Relaxed structures: amorphous Ge0.9Zr0.1O2 on GaN

The learned potential PET-MAD made the insulator by melting and quenching. DFT then relaxed each cell, the stacks only partly.

A periodic stack with two interfaces, and hydrogen caps where the channel is cut (Ga120Ge36H18N120O89Zr4), relaxed in r2SCAN:
387
Lattice="9.5674 5.5237 0 -9.5674 5.5237 0 0 0 49.2381" pbc="T T T"
Ga 1.578 2.739 0.006
Ga 4.747 2.794 0.035
Ga -3.137 5.54 -0.005
Ga 0.071 5.535 0.044
Ga 1.642 8.354 0.013
Ga -0.002 10.983 0.038
Ga -4.784 2.763 0.071
Ga -1.591 2.774 0.082
Ga 6.395 5.516 0.082
N -0.035 1.798 0.639
N -4.751 4.617 0.573
N 1.642 4.582 0.647
N -3.182 7.384 0.604
N 0.026 7.404 0.593
N 3.174 1.848 0.665
N -3.189 1.861 0.672
N -1.553 4.614 0.663
N 4.791 4.631 0.654
N -7.904 4.659 0.654
N 3.212 7.362 0.678
N -1.609 10.094 0.688
Ga -3.191 1.845 2.62
Ga -0.003 1.832 2.595
Ga 3.183 1.837 2.589
Ga -7.955 4.615 2.585
Ga -4.786 4.611 2.566
Ga -1.59 4.606 2.606
Ga 1.608 4.598 2.589
Ga 4.778 4.608 2.595
Ga -3.187 7.372 2.575
Ga 0.003 7.376 2.574
Ga 3.191 7.359 2.605
Ga -1.595 10.118 2.615
N 0 0 3.237
N -4.784 2.762 3.237
N -1.595 2.762 3.237
N 1.595 2.762 3.237
N 4.784 2.762 3.237
N -6.378 5.524 3.237
N -3.189 5.524 3.237
N 0 5.524 3.237
N 3.189 5.524 3.237
N 6.378 5.524 3.237
N -1.595 8.286 3.237
N 1.595 8.286 3.237
Ga 0 0 5.194
Ga -4.784 2.762 5.194
Ga -1.595 2.762 5.194
Ga 1.595 2.762 5.194
Ga 4.784 2.762 5.194
Ga -6.378 5.524 5.194
Ga -3.189 5.524 5.194
Ga 0 5.524 5.194
Ga 3.189 5.524 5.194
Ga 6.378 5.524 5.194
Ga -1.595 8.286 5.194
Ga 1.595 8.286 5.194
N -3.189 1.841 5.835
N 0 1.841 5.835
N 3.189 1.841 5.835
N -7.973 4.603 5.835
N -4.784 4.603 5.835
N -1.595 4.603 5.835
N 1.595 4.603 5.835
N 4.784 4.603 5.835
N 7.973 4.603 5.835
N -3.189 7.365 5.835
N 0 7.365 5.835
N 3.189 7.365 5.835
Ga -3.189 1.841 7.792
Ga 0 1.841 7.792
Ga 3.189 1.841 7.792
Ga -7.973 4.603 7.792
Ga -4.784 4.603 7.792
Ga -1.595 4.603 7.792
Ga 1.595 4.603 7.792
Ga 4.784 4.603 7.792
Ga 7.973 4.603 7.792
Ga -3.189 7.365 7.792
Ga 0 7.365 7.792
Ga 3.189 7.365 7.792
N 0 0 8.432
N -4.784 2.762 8.432
N -1.595 2.762 8.432
N 1.595 2.762 8.432
N 4.784 2.762 8.432
N -6.378 5.524 8.432
N -3.189 5.524 8.432
N 0 5.524 8.432
N 3.189 5.524 8.432
N 6.378 5.524 8.432
N -1.595 8.286 8.432
N 1.595 8.286 8.432
Ga 0 0 10.389
Ga -4.784 2.762 10.389
Ga -1.595 2.762 10.389
Ga 1.595 2.762 10.389
Ga 4.784 2.762 10.389
Ga -6.378 5.524 10.389
Ga -3.189 5.524 10.389
Ga 0 5.524 10.389
Ga 3.189 5.524 10.389
Ga 6.378 5.524 10.389
Ga -1.595 8.286 10.389
Ga 1.595 8.286 10.389
N -3.189 1.841 11.029
N 0 1.841 11.029
N 3.189 1.841 11.029
N -7.973 4.603 11.029
N -4.784 4.603 11.029
N -1.595 4.603 11.029
N 1.595 4.603 11.029
N 4.784 4.603 11.029
N 7.973 4.603 11.029
N -3.189 7.365 11.029
N 0 7.365 11.029
N 3.189 7.365 11.029
H -3.189 1.841 12.049
H 0 1.841 12.049
H 3.189 1.841 12.049
H -7.973 4.603 12.049
H -1.595 4.603 12.049
H 4.784 4.603 12.049
H -3.189 7.365 12.049
H 0 7.365 12.049
H 3.189 7.365 12.049
H -3.189 1.841 16.009
H 0 1.841 16.009
H 3.189 1.841 16.009
H -7.973 4.603 16.009
H -1.595 4.603 16.009
H 4.784 4.603 16.009
H -3.189 7.365 16.009
H 0 7.365 16.009
H 3.189 7.365 16.009
N -3.189 1.841 17.029
N 0 1.841 17.029
N 3.189 1.841 17.029
N -7.973 4.603 17.029
N -4.784 4.603 17.029
N -1.595 4.603 17.029
N 1.595 4.603 17.029
N 4.784 4.603 17.029
N 7.973 4.603 17.029
N -3.189 7.365 17.029
N 0 7.365 17.029
N 3.189 7.365 17.029
Ga 0 0 17.669
Ga -4.784 2.762 17.669
Ga -1.595 2.762 17.669
Ga 1.595 2.762 17.669
Ga 4.784 2.762 17.669
Ga -6.378 5.524 17.669
Ga -3.189 5.524 17.669
Ga 0 5.524 17.669
Ga 3.189 5.524 17.669
Ga 6.378 5.524 17.669
Ga -1.595 8.286 17.669
Ga 1.595 8.286 17.669
N 0 0 19.626
N -4.784 2.762 19.626
N -1.595 2.762 19.626
N 1.595 2.762 19.626
N 4.784 2.762 19.626
N -6.378 5.524 19.626
N -3.189 5.524 19.626
N 0 5.524 19.626
N 3.189 5.524 19.626
N 6.378 5.524 19.626
N -1.595 8.286 19.626
N 1.595 8.286 19.626
Ga -3.189 1.841 20.266
Ga 0 1.841 20.266
Ga 3.189 1.841 20.266
Ga -7.973 4.603 20.266
Ga -4.784 4.603 20.266
Ga -1.595 4.603 20.266
Ga 1.595 4.603 20.266
Ga 4.784 4.603 20.266
Ga 7.973 4.603 20.266
Ga -3.189 7.365 20.266
Ga 0 7.365 20.266
Ga 3.189 7.365 20.266
N -3.189 1.841 22.223
N 0 1.841 22.223
N 3.189 1.841 22.223
N -7.973 4.603 22.223
N -4.784 4.603 22.223
N -1.595 4.603 22.223
N 1.595 4.603 22.223
N 4.784 4.603 22.223
N 7.973 4.603 22.223
N -3.189 7.365 22.223
N 0 7.365 22.223
N 3.189 7.365 22.223
Ga 0 0 22.863
Ga -4.784 2.762 22.863
Ga -1.595 2.762 22.863
Ga 1.595 2.762 22.863
Ga 4.784 2.762 22.863
Ga -6.378 5.524 22.863
Ga -3.189 5.524 22.863
Ga 0 5.524 22.863
Ga 3.189 5.524 22.863
Ga 6.378 5.524 22.863
Ga -1.595 8.286 22.863
Ga 1.595 8.286 22.863
N 0 0 24.82
N -4.784 2.762 24.82
N -1.595 2.762 24.82
N 1.595 2.762 24.82
N 4.784 2.762 24.82
N -6.378 5.524 24.82
N -3.189 5.524 24.82
N 0 5.524 24.82
N 3.189 5.524 24.82
N 6.378 5.524 24.82
N -1.595 8.286 24.82
N 1.595 8.286 24.82
Ga -0.011 1.833 25.426
Ga -7.972 4.602 25.433
Ga 3.187 7.367 25.432
Ga -4.785 4.607 25.46
Ga -1.589 4.61 25.464
Ga 1.59 4.629 25.466
Ga 4.774 4.602 25.491
Ga 6.38 7.347 25.48
Ga -6.364 7.368 25.451
Ga -3.19 7.374 25.497
Ga -0.01 7.36 25.511
Ga -1.603 10.113 25.475
N -0.031 1.823 27.369
N 3.18 1.851 27.388
N -7.973 4.605 27.371
N -4.817 4.607 27.437
N -1.594 4.603 27.405
N 4.714 4.619 27.433
N 1.577 4.652 27.432
N -3.214 7.357 27.43
N 3.183 7.403 27.351
N -1.6 10.095 27.405
N -0.003 7.342 27.484
N 6.373 7.315 27.452
Ga 1.563 2.785 27.849
Ga -1.596 2.762 27.991
Ga -6.41 5.548 27.984
Ga -3.214 5.522 28.034
Ga 1.596 8.284 27.975
Ga 4.767 8.272 27.988
Ga -0.026 11.022 27.973
Ga 6.36 5.41 28.137
Ga 3.174 5.597 28.079
Ga 4.816 2.793 28.181
Ga -0.014 5.491 28.165
Ga -1.667 8.284 28.24
O 6.335 3.802 29.386
O 1.422 2.764 29.701
O 2.05 8.58 29.831
O 0.001 10.68 29.78
O -1.613 2.763 29.879
O -3.129 5.416 29.859
O 3.188 5.978 29.854
O -1.254 7.666 29.948
O -5.256 7.843 29.916
O 4.856 8.232 29.866
O -6.852 5.693 29.963
O -0.256 5.079 30.102
O 6.398 6.08 30.215
Ge 2.794 1.912 30.534
Ge -1.693 6.114 30.548
Ge -3.146 2.29 30.591
Ge 1.421 10.073 30.571
Ge 3.164 7.367 30.946
Ge 6.288 4.449 31.003
Zr 0.24 3.199 31.407
O 1.605 6.96 31.754
O 1.977 2.215 32.015
O 4.934 3.873 31.956
O 3.425 8.96 31.994
O -1.891 9.914 32.031
O -3.119 3.124 32.13
O 4.439 6.638 32.123
O -0.724 1.626 32.16
O 0.976 10.254 32.239
O -1.913 6.062 32.279
Ge 8.959 5.45 32.568
Ge -4.646 3.639 32.819
O 0.697 4.45 33.028
Ge 1.186 6.163 33.191
O -4.515 5.264 33.398
Ge -3.056 6.234 33.584
Ge 4.838 3.538 33.695
Ge 4.252 6.378 33.824
O 0.024 7.141 34.031
O -3.537 7.845 34.029
O 3.27 3.204 34.325
O 8.751 5.227 34.279
O 2.604 6.062 34.312
O 5.306 5.124 34.398
O 5.01 8.02 34.368
O -2.209 5.584 34.953
Zr 1.533 3.595 35.312
Ge -0.714 6.375 35.432
O 0.317 2.033 35.477
Ge -0.789 0.711 35.675
O 0.371 5.117 35.903
O 7.137 6.823 36.036
Ge -3.802 2.333 36.106
O -1.277 7.704 36.432
O 4.267 7.085 36.6
O 1.347 8.122 36.703
O -3.336 3.808 36.914
O -0.371 10.586 36.928
O 2.336 3.514 37.102
Ge -0.202 8.857 37.175
Ge 2.891 7.812 37.462
O -6.098 3.889 37.758
O -7.049 6.471 38.17
Ge 2.814 2.65 38.489
Ge -3.444 4.157 38.638
O 2.652 6.671 38.717
O 4.526 2.898 38.837
Ge -6.22 5.166 38.926
O -0.555 8.686 38.882
O -4.503 5.472 39.118
O -3.97 2.633 39.377
O -1.923 4.619 39.388
O 1.858 2.994 39.933
O 8.137 5.748 40.015
Ge -1.255 9.533 40.218
Ge 3.087 6.291 40.348
Ge 4.975 3.498 40.423
O -6.965 4.554 40.371
O 4.403 5.158 40.462
O -2.853 8.913 40.686
O 1.516 5.829 40.864
Ge -4.293 2.613 41.126
Ge -1.817 4.243 41.113
O -0.977 2.701 41.232
O 3.607 7.684 41.313
O 0.018 9.398 41.435
Ge -1.739 1.16 41.455
Ge 2.273 2.519 41.58
O 4.052 2.555 41.612
O -3.493 4.076 41.715
Ge -8.041 4.739 41.747
O 6.144 6.823 41.858
O 1.571 0.966 42.084
O -0.881 5.319 42.089
Ge 0.857 5.283 42.373
O 1.585 3.702 42.683
O 8.389 5.858 42.876
O 2.1 9.392 43.148
O 1.212 6.454 43.589
Ge 1.652 8.04 44.189
Ge 7.844 5.832 44.513
O -0.076 3.422 44.978
O 6.732 7.106 45.044
O 3.152 7.645 45.033
O 2.93 2.008 45.124
O -1.484 6.134 45.173
O -2.078 9.771 45.152
O 0.379 8.486 45.266
O -0.173 0.361 45.37
O -4.042 7.109 45.416
Zr 1.055 1.989 45.647
Ge -0.646 9.519 46.226
Zr -0.994 4.57 46.286
Ge -2.553 6.964 46.251
Ge -5.497 7.232 46.411
Ge 3.218 7.367 46.749
Ge 6.477 7.235 46.784
O -1.68 8.22 47.222
O -6.043 5.828 47.317
O 4.921 7.99 47.291
O -1.894 2.881 47.401
O -2.736 5.605 47.416
O 3.263 5.76 47.363
O 1.218 2.47 47.477
O 4.531 2.989 47.489
O 0.214 5.385 47.483
O 6.699 5.706 47.512
O 2.185 8.49 47.519
O 0.057 10.167 47.645
Ga -6.344 5.579 49.118
Ga 3.207 5.525 49.195
Ga -1.583 8.301 49.198

A periodic stack with two interfaces, and hydrogen caps where the channel is cut (Ga120Ge36H18N120O89Zr4), relaxed in r2SCAN:
387
Lattice="9.5674 5.5237 0 -9.5674 5.5237 0 0 0 49.7097" pbc="T T T"
Ga -1.572 2.777 0.026
Ga 1.588 2.772 0.023
Ga 4.833 2.794 0.013
Ga 3.222 5.523 0.034
Ga -3.232 5.587 0.037
Ga 1.639 8.258 0.005
Ga 6.381 5.575 0.051
Ga -0.001 5.561 0.288
N -1.574 10.113 0.532
N 0.006 1.815 0.617
N 3.211 1.91 0.642
N -4.798 4.629 0.647
N 0.006 7.409 0.638
N 1.625 10.107 0.619
N -3.185 1.897 0.666
N 1.607 4.645 0.669
N 4.789 4.619 0.693
N -1.605 4.651 0.655
N 3.248 7.349 0.655
N -3.173 7.394 0.682
Ga -1.586 10.122 2.534
Ga -3.196 1.849 2.598
Ga -0.002 1.827 2.574
Ga 3.198 1.85 2.588
Ga -7.969 4.605 2.568
Ga -4.792 4.605 2.589
Ga -1.611 4.602 2.626
Ga 1.609 4.603 2.635
Ga 4.785 4.601 2.612
Ga -3.186 7.374 2.602
Ga -0.003 7.392 2.61
Ga 3.203 7.364 2.596
N 0 0 3.237
N -4.784 2.762 3.237
N -1.595 2.762 3.237
N 1.595 2.762 3.237
N 4.784 2.762 3.237
N -6.378 5.524 3.237
N -3.189 5.524 3.237
N 0 5.524 3.237
N 3.189 5.524 3.237
N 6.378 5.524 3.237
N -1.595 8.286 3.237
N 1.595 8.286 3.237
Ga 0 0 5.194
Ga -4.784 2.762 5.194
Ga -1.595 2.762 5.194
Ga 1.595 2.762 5.194
Ga 4.784 2.762 5.194
Ga -6.378 5.524 5.194
Ga -3.189 5.524 5.194
Ga 0 5.524 5.194
Ga 3.189 5.524 5.194
Ga 6.378 5.524 5.194
Ga -1.595 8.286 5.194
Ga 1.595 8.286 5.194
N -3.189 1.841 5.835
N 0 1.841 5.835
N 3.189 1.841 5.835
N -7.973 4.603 5.835
N -4.784 4.603 5.835
N -1.595 4.603 5.835
N 1.595 4.603 5.835
N 4.784 4.603 5.835
N 7.973 4.603 5.835
N -3.189 7.365 5.835
N 0 7.365 5.835
N 3.189 7.365 5.835
Ga -3.189 1.841 7.791
Ga 0 1.841 7.791
Ga 3.189 1.841 7.791
Ga -7.973 4.603 7.791
Ga -4.784 4.603 7.791
Ga -1.595 4.603 7.791
Ga 1.595 4.603 7.791
Ga 4.784 4.603 7.791
Ga 7.973 4.603 7.791
Ga -3.189 7.365 7.791
Ga 0 7.365 7.791
Ga 3.189 7.365 7.791
N 0 0 8.432
N -4.784 2.762 8.432
N -1.595 2.762 8.432
N 1.595 2.762 8.432
N 4.784 2.762 8.432
N -6.378 5.524 8.432
N -3.189 5.524 8.432
N 0 5.524 8.432
N 3.189 5.524 8.432
N 6.378 5.524 8.432
N -1.595 8.286 8.432
N 1.595 8.286 8.432
Ga 0 0 10.389
Ga -4.784 2.762 10.389
Ga -1.595 2.762 10.389
Ga 1.595 2.762 10.389
Ga 4.784 2.762 10.389
Ga -6.378 5.524 10.389
Ga -3.189 5.524 10.389
Ga 0 5.524 10.389
Ga 3.189 5.524 10.389
Ga 6.378 5.524 10.389
Ga -1.595 8.286 10.389
Ga 1.595 8.286 10.389
N -3.189 1.841 11.029
N 0 1.841 11.029
N 3.189 1.841 11.029
N -7.973 4.603 11.029
N -4.784 4.603 11.029
N -1.595 4.603 11.029
N 1.595 4.603 11.029
N 4.784 4.603 11.029
N 7.973 4.603 11.029
N -3.189 7.365 11.029
N 0 7.365 11.029
N 3.189 7.365 11.029
H -3.189 1.841 12.049
H 0 1.841 12.049
H 3.189 1.841 12.049
H -7.973 4.603 12.049
H -1.595 4.603 12.049
H 4.784 4.603 12.049
H -3.189 7.365 12.049
H 0 7.365 12.049
H 3.189 7.365 12.049
H -3.189 1.841 16.009
H 0 1.841 16.009
H 3.189 1.841 16.009
H -7.973 4.603 16.009
H -1.595 4.603 16.009
H 4.784 4.603 16.009
H -3.189 7.365 16.009
H 0 7.365 16.009
H 3.189 7.365 16.009
N -3.189 1.841 17.029
N 0 1.841 17.029
N 3.189 1.841 17.029
N -7.973 4.603 17.029
N -4.784 4.603 17.029
N -1.595 4.603 17.029
N 1.595 4.603 17.029
N 4.784 4.603 17.029
N 7.973 4.603 17.029
N -3.189 7.365 17.029
N 0 7.365 17.029
N 3.189 7.365 17.029
Ga 0 0 17.669
Ga -4.784 2.762 17.669
Ga -1.595 2.762 17.669
Ga 1.595 2.762 17.669
Ga 4.784 2.762 17.669
Ga -6.378 5.524 17.669
Ga -3.189 5.524 17.669
Ga 0 5.524 17.669
Ga 3.189 5.524 17.669
Ga 6.378 5.524 17.669
Ga -1.595 8.286 17.669
Ga 1.595 8.286 17.669
N 0 0 19.626
N -4.784 2.762 19.626
N -1.595 2.762 19.626
N 1.595 2.762 19.626
N 4.784 2.762 19.626
N -6.378 5.524 19.626
N -3.189 5.524 19.626
N 0 5.524 19.626
N 3.189 5.524 19.626
N 6.378 5.524 19.626
N -1.595 8.286 19.626
N 1.595 8.286 19.626
Ga -3.189 1.841 20.266
Ga 0 1.841 20.266
Ga 3.189 1.841 20.266
Ga -7.973 4.603 20.266
Ga -4.784 4.603 20.266
Ga -1.595 4.603 20.266
Ga 1.595 4.603 20.266
Ga 4.784 4.603 20.266
Ga 7.973 4.603 20.266
Ga -3.189 7.365 20.266
Ga 0 7.365 20.266
Ga 3.189 7.365 20.266
N -3.189 1.841 22.223
N 0 1.841 22.223
N 3.189 1.841 22.223
N -7.973 4.603 22.223
N -4.784 4.603 22.223
N -1.595 4.603 22.223
N 1.595 4.603 22.223
N 4.784 4.603 22.223
N 7.973 4.603 22.223
N -3.189 7.365 22.223
N 0 7.365 22.223
N 3.189 7.365 22.223
Ga 0 0 22.863
Ga -4.784 2.762 22.863
Ga -1.595 2.762 22.863
Ga 1.595 2.762 22.863
Ga 4.784 2.762 22.863
Ga -6.378 5.524 22.863
Ga -3.189 5.524 22.863
Ga 0 5.524 22.863
Ga 3.189 5.524 22.863
Ga 6.378 5.524 22.863
Ga -1.595 8.286 22.863
Ga 1.595 8.286 22.863
N 0 0 24.82
N -4.784 2.762 24.82
N -1.595 2.762 24.82
N 1.595 2.762 24.82
N 4.784 2.762 24.82
N -6.378 5.524 24.82
N -3.189 5.524 24.82
N 0 5.524 24.82
N 3.189 5.524 24.82
N 6.378 5.524 24.82
N -1.595 8.286 24.82
N 1.595 8.286 24.82
Ga -4.785 4.596 25.439
Ga 1.59 10.122 25.442
Ga -3.191 1.845 25.468
Ga 0 1.842 25.481
Ga -1.598 4.596 25.463
Ga 1.593 4.608 25.452
Ga 4.782 4.6 25.511
Ga -6.369 7.369 25.476
Ga -3.196 7.369 25.478
Ga -0.016 7.361 25.458
Ga 3.191 7.364 25.464
Ga -1.587 10.124 25.481
N -0.003 1.839 27.447
N -3.196 1.851 27.419
N -4.8 4.574 27.358
N -1.617 4.56 27.44
N 1.563 4.608 27.38
N -6.37 7.348 27.435
N -3.221 7.346 27.407
N -0.065 7.325 27.397
N 3.178 7.354 27.394
N -1.565 10.121 27.428
N 1.587 10.092 27.379
N 4.779 4.6 27.505
Ga -6.384 5.488 27.937
Ga 1.609 2.768 28.048
Ga -3.226 5.509 28.008
Ga -0.042 5.488 27.985
Ga 1.558 8.252 27.985
Ga -1.608 2.726 28.067
Ga -9.53 5.503 28.078
Ga 3.15 5.516 28.083
Ga 6.41 5.533 28.056
Ga -1.64 8.272 28.096
Ga 4.754 8.265 28.058
Ga -4.784 8.261 28.183
O 1.951 3.167 29.761
O -6.311 5.152 29.822
O -3.33 5.258 29.819
O 6.744 5.743 29.833
O 1.212 8.065 29.772
O -4.795 2.848 29.896
O -9.129 5.729 29.863
O 2.864 5.753 29.875
O -1.835 8.298 29.885
O -0.087 5.392 30.023
O -4.688 8.178 30.009
O -1.477 2.713 30.056
Ge -4.714 4.457 30.515
Ge 1.463 6.508 30.479
Ge -7.771 5.469 30.896
Ge -3.21 8.255 30.943
Ge 7.447 6.68 31.048
Ge -0.858 4.117 31.089
Ge 2.045 3.011 31.465
O -7.198 6.846 31.772
O 0.376 3.315 31.996
O -2.943 6.868 32.015
O 1.832 9.681 32.029
O 6.242 4.087 32.104
O -3.144 1.957 32.206
O -4.87 4.774 32.218
O 8.464 5.806 32.214
O 1.273 6.779 32.179
O 2.873 4.328 32.297
O -2.007 4.399 32.394
O -0.873 8.581 32.445
Ge 0.813 8.424 32.662
Ge -1.857 9.909 32.997
Ge -4.11 6.146 33.057
Ge -2.421 2.976 33.441
O -5.128 7.491 33.431
Ge 2.606 5.059 33.9
O 1.848 2.142 34.172
O 3.17 6.687 34.23
O -0.99 2.461 34.268
O 0.929 4.815 34.434
O 0.951 8.453 34.391
O -3.605 2.858 34.697
O 7.551 4.386 34.73
O -3.68 5.535 34.659
Ge 3.479 2.406 34.796
Ge 0.528 3.126 34.774
O -6.152 3.964 34.924
O 3.641 4.142 34.988
Ge 2.474 8.037 35.109
Ge -4.493 4.173 35.415
O -5.705 7.166 36.296
Ge -1.687 9.489 36.408
O 0.633 2.794 36.465
O -0.853 7.929 36.66
O 2.112 7.758 36.797
O -4.511 3.988 37.134
O 8.717 5.273 37.149
O 6.272 3.734 37.151
O -1.889 2.499 37.46
Ge 0.565 7.33 37.503
O 0.691 5.56 37.678
Zr -0.072 1.498 37.769
O 3.473 4.128 37.922
O -7.819 6.045 37.86
Zr -6.406 7.24 38.134
Ge 5.193 4.541 38.254
O 5.414 6.259 38.285
Ge 1.828 4.573 38.618
Ge -2.96 1.976 38.675
Ge -5.044 4.271 38.788
O 1.42 2.896 38.933
O -5.138 5.978 39.074
O 0.477 7.959 39.16
O 2.992 9.139 39.354
O -1.47 1.258 39.602
O -3.844 3.215 39.563
O 5.244 3.642 39.802
O 2.032 5.447 40.105
Ge 1.419 9.2 40.071
O -8.889 5.274 40.346
Ge 8.601 5.623 40.869
O -1.721 9.557 40.91
O 5.929 5.933 41.105
Ge 6.112 4.154 41.234
O -0.992 5.477 41.344
Zr 0.798 6.407 41.303
O 1.323 8.319 41.564
O -2.962 3.316 42.165
Ge 6.549 7.097 42.331
O -1.33 0.963 42.379
Ge -1.961 4.717 42.579
O -3.824 8.778 42.691
O 1.267 5.802 43.098
O -3.071 5.98 43.086
O 5.231 6.643 43.376
O 1.784 3.092 43.614
O -0.891 4.064 43.819
Ge -3.822 7.376 43.787
O -5.507 6.868 43.955
Ge 0.789 4.467 44.081
Ge 2.703 2.102 44.717
Ge 5.099 6.725 45.094
O -3.254 7.834 45.403
O 1.536 1.072 45.499
O -3.363 2.47 45.462
O 5.305 5.03 45.539
O 3.485 7.094 45.67
O 1.028 4.893 45.784
O -2.107 5.423 45.937
O 3.298 3.187 45.985
O 2.405 9.624 46.047
Zr -3.051 3.882 46.786
Ge -2.65 6.87 46.787
Ge 2.083 4.069 46.884
Ge -7.833 5.518 46.871
Ge 3.059 8.258 46.894
Ge 5.064 4.576 47.196
O -4.974 3.126 47.807
O 3.321 5.033 47.831
O -1.512 7.679 47.824
O 0.253 10.845 47.769
O -3.581 5.738 47.924
O -6.552 6.012 47.94
O -4.255 8.537 47.925
O -1.856 3.082 47.99
O 1.172 3.154 48.001
O 5.988 5.8 48.005
O 1.854 7.678 47.992
Ga -1.615 8.252 49.577
Ga 0.047 11.019 49.582
Ga -4.776 2.797 49.687
Ga -6.374 5.581 49.689
